Relaxed structures: Fe3Os on amorphous Al2O3

The learned potential PET-MAD made the oxide and the electrode by melting and quenching. DFT then relaxed the atoms toward forces of 0.1 eV/Å.

A periodic stack of oxide and electrode (Al58Fe74O87Os24), relaxed in r2SCAN:
243
Lattice="10.5 0 0 0 10.5 0 0 0 25.8546" pbc="T T T"
Al 7.957 7.013 0.196
O 8.853 0.414 0.354
O 5.698 3.377 0.371
O 6.178 6.815 0.435
Al 5.34 5.237 0.589
O 3.923 8.613 0.615
O 4.952 0.7 0.783
O 8.642 2.888 0.8
Al 1.568 2.303 0.991
O 3.577 5.559 1.004
Al 2.323 7.742 1.145
O 6.971 9.248 1.285
O 0.874 6.398 1.427
Al 3.291 10.258 1.411
Al 7.092 3.244 1.481
Al 5.465 8.203 1.476
O 8.866 7.387 1.677
O 1.992 3.749 1.845
Al 9.001 1.328 1.931
O 2.777 1.364 1.94
O 1.748 9.312 1.909
O 0.281 1.664 2.016
O 6.644 4.845 2.07
O 7.134 1.647 2.304
Al 8.281 8.851 2.432
Al 5.611 0.784 2.501
Al 2.409 5.375 2.462
O 4.819 9.655 2.736
O 9.347 10.159 2.654
O 2.958 7.138 2.794
Al 10.186 6.473 2.853
Al 3.155 2.799 2.983
O 5.837 7.353 3.093
Al 0.469 9.567 3.115
O 4.727 2.038 3.401
O 3.706 4.485 3.418
Al 6.939 5.933 3.432
Al 0.392 1.851 3.744
O 1.011 5.462 3.713
O 10.362 8.013 3.737
O 9.136 2.122 3.759
O 8.662 6.149 3.929
O 7.703 8.666 4.135
Al 5.948 9.049 4.134
O 1.919 2.535 4.237
O 0.63 0.221 4.428
O 6.324 0.342 4.419
Al 3.507 7.612 4.37
Al 7.853 1.38 4.698
O 6.257 5.068 4.84
Al 4.525 4.699 4.93
Al 8.983 7.731 4.975
Al 5.122 1.731 5.125
O 2.285 8.576 5.172
Al 1.678 5.434 5.314
O 4.708 8.612 5.264
O 3.43 6.083 5.393
O 6.747 2.517 5.5
O 4.164 3.186 5.725
O 3.669 0.82 5.808
Al 2.521 2.394 5.902
Al 10.461 0.186 6.09
O 8.783 0.766 6.059
Al 7.199 4.141 6.149
O 9.857 8.904 6.109
O 9.086 3.978 6.232
O 0.631 6.534 6.177
O 1.701 4.038 6.335
Al 3.401 9.618 6.268
Al 1.023 8.261 6.351
O 0.795 1.797 6.517
Fe 9.242 5.856 6.892
O 1.452 9.96 7.003
Al 0.138 3.404 7.089
Os 4.637 6.435 7.46
Fe 7.884 1.339 7.634
Fe 8.865 8.148 7.778
Fe 7.21 6.254 7.984
Fe 6.411 8.489 8.067
Fe 0.833 6.461 8.199
Fe 1.698 1.09 8.283
Fe 8.418 3.992 8.435
Os 5.763 4.302 8.411
Fe 3.147 4.356 8.458
Fe 4.034 8.569 8.501
Fe 4.408 2.183 8.582
Fe 1.652 8.763 8.72
Fe 5.798 0.183 8.943
Fe 9.764 1.971 9.163
Fe 8.208 10.133 9.28
Fe 2.923 6.55 9.406
Os 0.563 4.24 9.485
Fe 9.242 6.049 9.539
Os 6.847 2.403 9.658
Os 3.333 0.048 9.821
Fe 5.343 6.443 9.8
Fe 10.03 8.438 9.871
Fe 2.579 2.585 10.083
Fe 7.524 7.702 10.162
Os 0.584 0.119 10.365
Fe 5.34 8.799 10.417
Fe 7.193 5.109 10.499
Fe 0.913 6.69 10.591
Fe 8.945 3.688 10.898
Fe 4.771 4.157 10.968
Fe 2.426 8.572 10.987
Fe 8.748 1.389 11.147
Fe 4.699 1.658 11.068
Fe 2.44 4.786 11.278
Fe 6.582 0.212 11.377
Os 0.672 2.516 11.519
Fe 8.686 9.526 11.604
Fe 4.107 7.132 11.835
Fe 0.031 4.902 12.003
Os 6.86 2.846 12.144
Os 9.116 6.945 12.093
Fe 2.303 0.422 12.193
Fe 0.399 8.752 12.295
Fe 6.111 5.958 12.469
Os 4.494 9.724 12.471
Fe 10.195 0.529 12.721
Fe 3.185 2.876 12.684
Os 6.749 8.313 12.712
Fe 1.512 6.54 12.849
Fe 7.931 4.709 13.248
Fe 7.826 0.81 13.342
Fe 5.205 1.551 13.446
Fe 9.562 3.031 13.416
Os 3.761 5.33 13.488
Fe 2.553 8.526 13.499
Os 1.275 1.965 14.03
Fe 5.531 3.819 14.121
Os 8.821 9.145 14.161
Fe 10.179 5.515 14.287
Fe 8.124 6.794 14.291
Fe 0.943 10.027 14.348
Fe 6.14 10.019 14.353
Fe 3.45 0.418 14.523
Fe 1.712 4.293 14.53
Os 4.681 7.941 14.483
Fe 0.305 7.767 14.644
Fe 7.576 2.645 14.869
Fe 9.562 0.962 15.069
Fe 6.053 5.943 15.144
Fe 3.535 2.747 15.285
Os 2.366 6.599 15.297
Os 10.299 3.154 15.944
Os 5.585 1.581 16.026
Fe 4.009 4.9 16.04
Os 8.446 4.885 15.967
Fe 6.954 8.074 15.957
Fe 7.649 0.13 16.092
Os 2.57 9.151 16.099
Os 1.472 1.005 16.31
Fe 9.353 7.325 16.452
Fe 10.39 9.416 16.517
Os 5.063 9.645 16.497
Fe 6.284 3.963 16.617
Os 0.534 5.446 16.696
Fe 4.06 7.343 16.996
Fe 2.025 3.304 17.123
Fe 7.982 2.365 17.31
Fe 3.566 0.926 17.423
Fe 9.831 0.936 17.5
Fe 1.41 7.568 17.501
Os 7.549 6.25 17.747
Fe 4.398 3.235 17.827
Fe 8.115 9.128 17.818
Fe 2.797 5.508 18.007
Fe 5.276 5.628 18.015
Fe 5.875 8.207 18.327
Al 9.8 7.64 18.943
O 2.94 0.317 19.192
O 0.061 0.6 19.245
O 8.011 1.812 19.317
O 8.819 6.235 19.445
Al 1.398 9.991 19.37
O 1.003 8.18 19.511
O 8.792 8.901 19.744
Al 3.693 1.756 19.866
O 5.159 2.932 19.886
Al 9.555 1.68 20.11
Al 6.861 2.733 20.244
Al 9.437 4.783 20.229
O 5.983 8.094 20.198
O 10.365 3.239 20.254
O 2.817 3.214 20.429
O 7.747 4.182 20.475
O 0.771 5.645 20.516
Al 2.069 7.139 20.613
O 3.387 5.907 20.733
Al 4.301 4.348 20.754
O 3.462 8.344 20.814
Al 1.361 3.959 20.879
Al 7.545 8.511 20.873
O 5.704 5.512 21.212
Al 4.794 7.149 21.157
O 1.537 10.151 21.198
O 4.105 0.916 21.435
Al 3.251 9.871 21.619
O 9.367 0.916 21.723
Al 7.473 5.534 21.679
O 6.649 1.919 21.832
O 9.268 5.22 21.985
O 7.701 7.26 22.078
O 7.152 9.635 22.186
Al 0.427 0.346 22.305
O 1.446 7.356 22.31
Al 0.392 5.911 22.387
Al 7.747 0.73 22.499
Al 4.989 2.013 22.531
O 4.579 3.726 22.467
O 1.252 4.308 22.59
O 5.239 7.182 22.961
O 1.295 1.683 23.094
Al 5.339 5.295 23.215
O 3.241 9.36 23.34
O 7.11 5.033 23.423
Al 6.73 8.229 23.41
Al 1.729 8.377 23.733
O 0.591 9.805 23.756
O 10.183 6.287 23.912
Al 0.761 3.273 23.96
O 9.459 3.324 24.029
Al 8.829 5.011 23.975
O 4.766 1.272 24.083
O 7.881 0.946 24.187
Al 1.438 0.654 24.572
O 5.938 9.434 24.575
O 4.511 5.094 24.729
Al 4.299 10.015 24.694
O 8.026 8.258 24.769
O 1.279 4.63 25.134
Al 9.039 1.947 25.205
O 1.654 7.526 25.27
O 0.522 1.931 25.383
Al 7.545 9.946 25.425
O 2.742 0.077 25.502
O 3.012 2.806 25.52
Al 2.988 4.573 25.503
Al 0.343 6.127 25.543
Al 4.618 2.11 25.632
O 8.896 5.578 25.708

A periodic stack of oxide and electrode (Al58Fe74O87Os24), relaxed in r2SCAN:
243
Lattice="10.5 0 0 0 10.5 0 0 0 25.6234" pbc="T T T"
O 7.794 8.483 0.093
Al 10.057 3.385 0.363
O 1.971 6.267 0.448
O 6.948 6.032 0.632
Al 0.274 6.465 0.678
O 9.213 1.917 1.025
O 1.368 3.332 1.012
O 4.557 1.542 1.101
O 6.561 3.418 1.116
Al 7.394 1.794 1.215
O 4.044 4.462 1.203
O 10.014 5.003 1.293
O 2.576 9.576 1.258
Al 5.071 10.266 1.291
O 6.795 0.096 1.455
Al 10.054 0.423 1.545
O 5.613 8.392 1.473
Al 7.552 9.041 1.742
Al 2.842 5.559 1.836
Al 4.966 3.102 1.889
O 0.326 7.754 1.902
O 1.009 1.084 2.231
Al 1.911 8.368 2.348
Al 7.147 5.968 2.38
O 9.128 9.678 2.449
O 3.161 7.172 2.584
Al 2.602 0.352 2.698
Al 1.464 2.862 2.731
O 7.894 7.539 2.723
Al 4.844 7.575 2.914
O 4.332 10.265 2.898
O 7.591 1.896 3.029
O 8.019 4.621 3.045
Al 9.739 4.73 3.033
O 5.565 5.982 3.093
O 2.181 4.684 3.239
Al 9.556 7.935 3.205
O 2.958 2.05 3.292
O 5.445 3.335 3.542
O 10.465 3.278 3.634
O 1.738 9.533 3.669
O 10.063 6.221 3.783
Al 7.249 3.346 4.069
Al 8.119 0.939 4.428
O 5.201 8.401 4.39
Al 5.113 4.798 4.537
Al 5.16 10.167 4.471
O 9.865 0.639 4.687
O 6.759 0.044 4.889
O 10.073 8.35 4.864
Al 2.54 5.131 4.951
Al 0.493 9.823 4.952
Al 3.148 2.137 5.067
O 3.999 6.127 5.06
O 3.877 0.546 5.347
Al 10.185 2.355 5.269
O 8.386 2.556 5.258
O 6.669 4.57 5.278
O 3.707 3.781 5.416
O 1.461 2.331 5.493
Al 10.316 6.659 5.474
O 1.37 5.963 5.89
Al 4.824 7.473 5.854
O 8.975 6.086 6.376
O 1.328 9.963 6.413
O 6.29 6.83 6.51
O 3.739 8.593 6.588
Al 7.358 5.38 6.693
Al 3.027 10.212 6.747
Fe 1.289 2.573 7.46
Fe 4.186 3.216 7.456
Fe 5.425 1.003 7.822
Fe 2.291 5.789 7.791
Fe 9.35 1.912 8.085
Os 6.971 3.132 8.152
Fe 9.523 6.377 8.225
Fe 0.76 10.384 8.295
Fe 6.09 6.989 8.395
Fe 4.433 8.77 8.401
Fe 6.714 9.495 8.601
Os 3.025 1.233 8.699
Os 10.477 4.175 8.761
Fe 5.264 4.725 8.956
Fe 2.679 3.91 9.285
Fe 7.908 5.074 9.33
Fe 2.249 8.612 9.387
Os 8.992 10.216 9.431
Fe 7.139 1.26 9.648
Os 10.397 8.173 9.579
Fe 4.957 2.492 9.785
Fe 1.243 6.115 9.761
Os 3.767 6.493 9.795
Fe 7.896 7.635 9.805
Fe 0.655 1.818 9.905
Fe 8.982 3.011 10.301
Os 4.68 10.445 10.256
Fe 5.479 8.12 10.521
Fe 2.238 0.07 10.727
Fe 6.249 5.94 10.815
Fe 9.737 5.839 10.926
Fe 6.681 3.526 11.046
Fe 1.008 3.907 11.122
Fe 7.075 9.706 11.093
Fe 3.02 2.279 11.245
Fe 0.186 10.108 11.206
Fe 4.296 4.4 11.369
Os 3.21 8.493 11.7
Fe 8.954 8.566 11.662
Fe 8.742 1.087 11.768
Fe 2.42 5.781 11.858
Os 5.993 1.254 11.982
Os 0.725 7.621 12.069
Fe 8.131 5.015 12.375
Fe 4.572 6.705 12.471
Fe 3.747 0.388 12.612
Fe 9.78 3.328 12.648
Os 0.959 1.45 12.674
Os 7.006 7.375 12.677
Fe 5.449 9.256 12.842
Fe 5.927 4.919 13.173
Os 4.654 2.857 13.353
Fe 2.298 3.606 13.397
Fe 9.246 6.941 13.437
Fe 1.783 9.592 13.411
Fe 7.407 2.726 13.458
Os 0.498 5.383 13.453
Fe 9.879 9.612 13.463
Fe 7.555 10.336 13.551
Os 2.57 7.2 14.064
Fe 9.377 1.409 14.162
Fe 3.921 5.09 14.404
Os 2.729 1.333 14.539
Fe 5.373 0.912 14.589
Fe 3.977 9.279 14.628
Fe 5.422 7.248 14.749
Fe 7.355 5.559 14.832
Fe 0.483 3.112 14.871
Fe 0.292 7.994 15.043
Fe 8.012 7.785 15.128
Fe 0.708 0.279 15.206
Fe 8.743 3.524 15.426
Fe 6.353 9.521 15.513
Fe 7.501 1.294 15.601
Fe 6.363 3.395 15.611
Os 1.771 5.17 15.723
Fe 8.946 9.819 15.679
Os 9.812 5.784 15.861
Os 4.049 2.87 15.958
Fe 2.163 9.084 16.021
Fe 5.309 5.311 16.531
Os 3.554 7.013 16.475
Fe 1.675 2.429 16.713
Os 9.789 1.504 16.773
Fe 3.172 0.564 16.957
Os 6.517 7.366 17.044
Fe 5.619 1.253 17.122
Fe 4.694 9.224 17.11
Fe 7.824 5.13 17.174
Os 9.167 7.817 17.28
Fe 1.115 7.019 17.401
Os 0.253 9.744 17.395
Fe 3.201 4.444 17.481
Fe 7.791 2.567 17.633
Fe 10.465 3.859 17.589
Fe 7.51 10.238 17.565
Fe 5.642 3.601 18.119
Fe 2.557 8.89 18.255
Al 1.971 2.299 19.258
O 3.119 3.764 19.298
O 6.298 7.14 19.269
O 1.133 6.522 19.379
Al 8.084 4.376 19.507
O 9.208 7.943 19.453
O 0.45 3.358 19.572
O 3.908 8.879 19.586
O 6.723 9.847 19.558
Al 2.387 5.347 19.691
Al 7.521 8.271 19.668
Al 7.25 1.121 19.805
O 8.281 2.623 19.799
O 0.783 0.856 19.853
O 6.328 4.357 19.947
Al 5.49 5.884 20.085
Al 5.048 10.083 20.134
Al 9.839 1.799 20.267
Al 10.201 6.831 20.311
O 3.78 6.234 20.41
O 5.579 1.297 20.538
O 9.323 5.262 20.495
O 8.687 0.443 20.808
O 2.916 1.514 20.886
Al 1.72 0.252 21.181
Al 3.491 8.067 21.171
Al 0.176 4.209 21.253
O 1.817 4.839 21.33
O 1.94 8.98 21.292
O 7.608 8.29 21.481
Al 4.398 2.079 21.628
O 10.166 2.618 21.8
O 5.95 5.993 21.843
O 4.71 9.319 21.773
O 4.478 3.819 22.02
O 0.062 7.236 22.038
Al 8.364 9.789 22.078
Al 3.259 5.262 22.223
Al 6.147 4.339 22.499
O 7.425 3.115 22.638
O 3.317 7.041 22.636
O 0.903 0.123 22.735
Al 6.809 7.27 22.655
Al 0.841 8.759 22.716
O 10.147 4.75 22.938
O 6.995 10.456 22.929
O 4.785 1.187 23.133
O 9.515 9.126 23.245
Al 9.355 3.186 23.314
Al 9.622 6.332 23.289
Al 5.367 9.856 23.313
Al 7.331 1.558 23.516
O 7.93 6.341 23.545
O 9.035 1.391 23.733
O 5.937 8.214 23.864
O 2.837 5.11 23.968
Al 0.176 0.87 24.176
O 1.986 8.514 24.239
O 5.829 4.532 24.259
Al 2.896 6.889 24.399
O 0.407 2.74 24.46
O 3.705 2.973 24.776
O 10.12 7.135 24.848
O 1.957 0.917 24.927
Al 4.79 1.595 24.891
O 8.684 3.873 24.939
Al 9.301 8.749 24.935
Al 4.231 4.73 25.021
O 6.572 1.645 25.059
Al 2.049 2.66 25.146
O 4.469 10.136 25.061
Al 2.642 9.863 25.17
O 4.442 6.63 25.296
Al 7.141 4.49 25.424
Al 6.085 7.459 25.494
O 10.23 10.147 25.551

A periodic stack of oxide and electrode (Al58Fe74O87Os24), relaxed in r2SCAN:
243
Lattice="10.5 0 0 0 10.5 0 0 0 26.1308" pbc="T T T"
O 6.241 3.641 0.16
O 9.069 4.436 0.164
Al 2.91 5.899 0.189
O 6.565 6.118 0.342
Al 0.478 0.517 0.438
Al 5.768 1.969 0.519
O 4.051 1.442 0.564
O 2.987 4.219 0.611
Al 2.73 2.6 0.821
Al 3.625 10.188 0.845
O 1.079 6.12 0.928
O 1.819 9.904 0.864
Al 1.206 7.942 1.009
Al 7.518 4.801 1.095
Al 5.781 7.623 1.102
Al 10.204 5.192 1.339
O 4.196 6.697 1.386
O 9.899 8.297 1.386
O 5.035 9.437 1.646
O 10.262 1.202 1.884
O 6.252 1.422 2.126
O 8.776 6.011 2.108
O 2.417 2.283 2.545
O 0.358 4.058 2.488
O 6.766 7.64 2.546
O 8.155 9.808 2.479
O 2.085 7.923 2.594
Al 6.39 10.165 2.631
O 7.33 4.066 2.693
Al 8.589 8.002 2.672
Al 0.666 2.38 2.885
Al 3.384 6.658 2.959
Al 9.324 0.464 3.313
Al 6.648 2.61 3.415
O 2.787 5.08 3.467
Al 3.198 3.358 3.814
Al 8.12 5.427 3.756
O 7.971 1.547 4.019
Al 1.112 8.358 3.985
O 4.956 2.896 4.074
Al 0.85 4.915 4.099
O 10.257 9.495 4.109
O 4.403 7.382 4.217
O 6.097 9.572 4.233
O 0.019 1.533 4.25
O 8.506 7.31 4.303
Al 6.219 7.587 4.278
O 9.54 4.682 4.495
O 0.854 6.676 4.504
O 6.521 5.769 4.59
O 1.623 3.399 4.805
O 2.202 8.994 5.198
O 3.304 1.444 5.51
Al 0.777 2.116 5.743
O 7.504 3.49 5.747
Al 3.589 7.944 5.67
Al 8.056 1.753 5.825
Al 4.804 2.296 5.851
O 6.734 8.073 6.016
Al 10.19 9.813 5.966
Al 6.073 9.872 5.986
O 6.229 1.223 6.084
Al 8.446 7.437 6.107
O 8.569 10.495 6.128
Al 9.232 4.308 6.225
Al 6.445 4.881 6.162
Al 0.966 6.698 6.331
O 4.365 9.403 6.278
Al 2.804 10.419 6.26
O 1.004 0.457 6.362
O 2.77 6.602 6.389
O 10.151 8.05 6.396
O 9.697 2.563 6.489
O 4.829 3.989 6.462
O 0.356 5.069 6.586
O 8.234 5.758 6.583
Fe 3.479 3.639 7.901
Fe 7.892 9.878 7.945
Fe 6.398 7.783 7.974
Fe 6.267 1.305 8.295
Fe 1.007 4.646 8.331
Fe 5.221 5.25 8.326
Fe 2.585 6.654 8.31
Fe 1.344 0.423 8.43
Fe 0.706 8.303 8.443
Fe 3.79 1.161 8.547
Fe 7.529 5.799 8.487
Os 9.881 2.623 8.846
Fe 2.924 9.148 8.89
Fe 5.282 9.652 8.877
Fe 8.949 7.808 9.22
Fe 9.771 10.266 9.237
Fe 1.987 2.563 9.349
Fe 7.336 3.548 9.267
Fe 4.475 7.276 9.518
Fe 9.429 5.042 9.653
Fe 4.549 2.953 10.024
Os 8.051 1.258 10.055
Os 3.011 5.046 10.132
Fe 7.289 9.413 10.204
Os 0.663 6.574 10.298
Fe 6.657 7.168 10.323
Fe 5.503 0.835 10.613
Fe 5.689 4.999 10.617
Fe 0.972 9.34 10.566
Os 3.056 0.356 10.774
Fe 0.798 4.005 10.818
Fe 0.413 1.387 10.856
Fe 2.648 7.788 10.983
Fe 9.21 3.072 11.252
Fe 7.904 5.124 11.46
Os 5.09 8.976 11.451
Fe 6.722 2.873 11.615
Fe 8.798 7.383 11.579
Os 9.262 9.804 11.613
Fe 2.482 2.6 11.829
Fe 4.236 6.53 11.965
Fe 7.134 0.529 12.336
Fe 4.243 4.124 12.314
Fe 2.08 5.414 12.487
Fe 10.155 5.395 12.504
Fe 6.406 6.619 12.632
Os 0.563 7.869 12.564
Fe 1.012 0.159 12.768
Fe 4.819 1.979 12.772
Fe 2.974 9.264 12.813
Os 9.33 1.274 13.264
Os 7.214 8.747 13.295
Os 0.499 3.157 13.383
Fe 8.531 3.694 13.383
Fe 6.336 4.437 13.421
Fe 5.224 10.276 13.594
Fe 8.464 6.376 13.901
Fe 4.79 7.934 13.88
Fe 9.539 9.275 14.009
Os 3.045 0.946 14.079
Fe 2.491 7.35 14.087
Fe 6.86 2.109 14.166
Fe 2.743 3.363 14.245
Os 4.221 5.459 14.381
Fe 1.281 9.324 14.748
Fe 1.624 5.327 14.892
Fe 0.827 1.149 15.099
Fe 9.816 4.727 15.1
Fe 6.452 6.633 15.119
Fe 10.392 7.197 15.127
Fe 7.629 0.11 15.21
Fe 4.908 3.205 15.239
Fe 7.487 4.22 15.479
Fe 3.521 9.336 15.457
Os 9.167 2.188 15.62
Fe 5.077 0.907 15.674
Fe 5.852 8.964 15.724
Fe 8.202 8.294 15.851
Fe 0.972 3.431 16.198
Fe 4.204 6.944 16.253
Fe 9.949 9.987 16.357
Os 2.901 2.017 16.524
Os 1.871 7.478 16.675
Os 6.898 2.274 16.833
Fe 3.183 4.571 16.836
Os 8.445 5.974 16.794
Os 5.782 4.96 16.956
Os 0.372 5.591 17.233
Os 1.766 9.889 17.259
Fe 6.445 7.405 17.535
Fe 0.491 1.554 17.576
Os 6.095 10.375 17.626
Fe 9.12 3.592 17.701
Fe 10.014 7.997 17.703
Os 8.434 0.548 17.803
Fe 4.11 8.664 17.783
Fe 4.893 2.823 18.115
Os 3.772 0.565 18.2
O 0.104 2.598 19.253
O 6.699 7.394 19.387
Al 6.222 4.901 19.484
O 2.256 5.141 19.535
O 3.675 8.199 19.514
Al 0.81 6.383 19.664
O 8.892 10.462 19.666
O 5.773 3.165 19.808
O 9.69 7.566 19.788
Al 2.215 9.261 19.891
Al 1.113 3.825 19.996
Al 10.089 1.197 20.168
Al 5.131 7.559 20.164
O 4.88 5.792 20.338
Al 8.066 7.063 20.38
O 0.695 10.309 20.416
Al 3.53 4.652 20.739
O 1.591 7.643 20.674
Al 9.637 9.154 20.714
O 2.402 3.1 20.929
O 7.494 5.437 20.861
O 0.204 5.069 20.994
O 5.512 8.908 21.183
O 6.978 0.804 21.307
Al 5.81 2.203 21.345
O 8.099 8.433 21.492
O 2.73 9.872 21.529
O 9.781 1.774 21.738
O 4.575 3.619 21.925
O 4.501 1.102 22.04
Al 6.959 9.682 22.074
O 3.028 5.552 22.247
Al 2.326 7.138 22.194
Al 4.348 9.732 22.211
Al 3.232 2.294 22.274
O 7.155 3.011 22.288
Al 1.22 10.386 22.342
Al 8.219 1.6 22.399
O 10.284 9.305 22.352
Al 7.312 4.714 22.479
Al 0.068 5.252 22.725
O 1.742 1.441 23.006
O 0.815 6.805 23.134
O 3.508 8.119 23.075
O 8.857 5.051 23.312
O 8.083 0.065 23.387
Al 4.136 4.692 23.36
O 5.731 9.63 23.411
O 6.011 5.038 23.642
Al 0.055 8.306 23.733
O 3.21 3.22 23.916
O 0.509 4.033 24.024
O 1.392 9.482 24.113
Al 1.595 2.657 24.258
O 8.77 2.358 24.369
Al 9.327 3.942 24.629
Al 2.874 8.678 24.584
Al 8.258 0.835 24.909
O 4.054 5.636 24.938
O 9.444 7.784 24.886
Al 5.889 9.761 25.086
Al 5.671 5.11 25.366
O 4.141 9.586 25.401
O 6.597 0.836 25.586
O 2.348 7.574 25.787
O 9.443 10.427 25.842
O 1.368 1.952 25.9
O 6.95 8.691 26.074
Al 8.797 8.745 26.106
